Relaxed surfaces of Cd4Ta2O9 (P-3c1)

Miller indices refer to the conventional cell with roughly a = 5.5 Å, c = 14.7 Å. A slab's termination, or an adsorbate's site, needn't be the most stable one. Unless it was free, the lattice is the bulk crystal's, which may come from another functional.

A (0001) slab (8 Cd, 18 O and 4 Ta atoms), relaxed in r2SCAN:
30
Lattice="5.5512 0 0 -2.7756 4.8075 0 0 0 28.9203" pbc="T T F"
Cd 0 3.205 8.099
O 3.877 0.146 8.407
O 0.964 1.377 8.407
O 3.486 3.285 8.407
Ta 0 0 9.261
Cd 2.776 1.602 9.879
O 1.475 0.003 10.797
O 4.811 1.276 10.797
O 2.041 3.528 10.797
Cd 0 3.205 11.61
Ta 0 0 12.342
O 0.72 1.55 13.181
O -1.793 3.409 13.181
O 1.073 4.656 13.181
Cd 2.776 1.602 14.116
Cd 0 3.205 14.804
O 1.702 0.151 15.739
O 4.569 1.399 15.739
O 2.056 3.257 15.739
Ta 0 0 16.578
Cd 2.776 1.602 17.311
O 0.734 1.279 18.123
O -2.035 3.532 18.123
O 1.301 4.804 18.123
Cd 0 3.205 19.042
Ta 0 0 19.659
O -0.711 1.523 20.514
O 1.812 3.431 20.514
O -1.101 4.661 20.514
Cd 2.776 1.602 20.822

A (0001) slab (16 Cd, 36 O and 8 Ta atoms), relaxed in r2SCAN with the first 32 atoms held:
60
Lattice="5.5512 0 0 -2.7756 4.8075 0 0 0 43.578" pbc="T T F"
Cd 2.776 1.602 14.141
Cd 0 3.205 14.779
O 1.707 0.14 15.754
O 4.577 1.408 15.754
O 2.043 3.26 15.754
Ta 0 0 16.574
Cd 2.776 1.602 17.377
O 4.097 0 18.125
O 0.727 1.26 18.125
O -2.048 3.548 18.125
Cd 0 3.205 18.872
Ta 0 0 19.675
O -0.732 1.548 20.495
O 1.801 3.399 20.495
O -1.069 4.668 20.495
Cd 2.776 1.602 21.47
Cd 0 3.205 22.108
O 3.845 0.14 23.083
O 0.974 1.408 23.083
O 3.508 3.26 23.083
Ta 0 0 23.903
Cd 2.776 1.602 24.706
O 1.454 0 25.453
O -0.727 1.26 25.453
O 2.048 3.548 25.453
Cd 0 3.205 26.201
Ta 0 0 27.004
O 0.732 1.548 27.824
O -1.801 3.399 27.824
O 1.069 4.668 27.824
Cd 2.776 1.602 28.799
Cd 0 3.205 29.437
Cd 0 3.205 8.094
O 3.877 0.146 8.405
O 0.964 1.377 8.405
O 3.486 3.284 8.405
Ta 0 0 9.259
Cd 2.776 1.602 9.879
O 1.475 0.002 10.794
O 4.812 1.276 10.794
O 2.04 3.529 10.794
Cd 0 3.205 11.606
Ta 0 0 12.34
O 0.725 1.548 13.179
O -1.798 3.405 13.179
O 1.072 4.662 13.179
O 1.703 0.146 30.399
O 4.573 1.402 30.399
O 2.05 3.26 30.399
Ta 0 0 31.238
Cd 2.776 1.602 31.972
O 0.736 1.278 32.784
O -2.037 3.531 32.784
O 1.301 4.806 32.784
Cd 0 3.205 33.699
Ta 0 0 34.319
O -0.71 1.523 35.173
O 1.812 3.431 35.173
O -1.101 4.661 35.173
Cd 2.776 1.602 35.484
